Relaxed crystal structures

V5SiC2 (I4/mcm), relaxed in PBEsol:
{"group": "I4/mcm", "cell": {"a": 5.667, "c": 10.386}, "sites": [["V", "4c", 0, 0, 0], ["V", "16l", 0.1568, 0.6568, 0.133], ["Si", "4a", 0, 0, 0.25], ["C", "8h", 0.3552, 0.8552, 0]]}
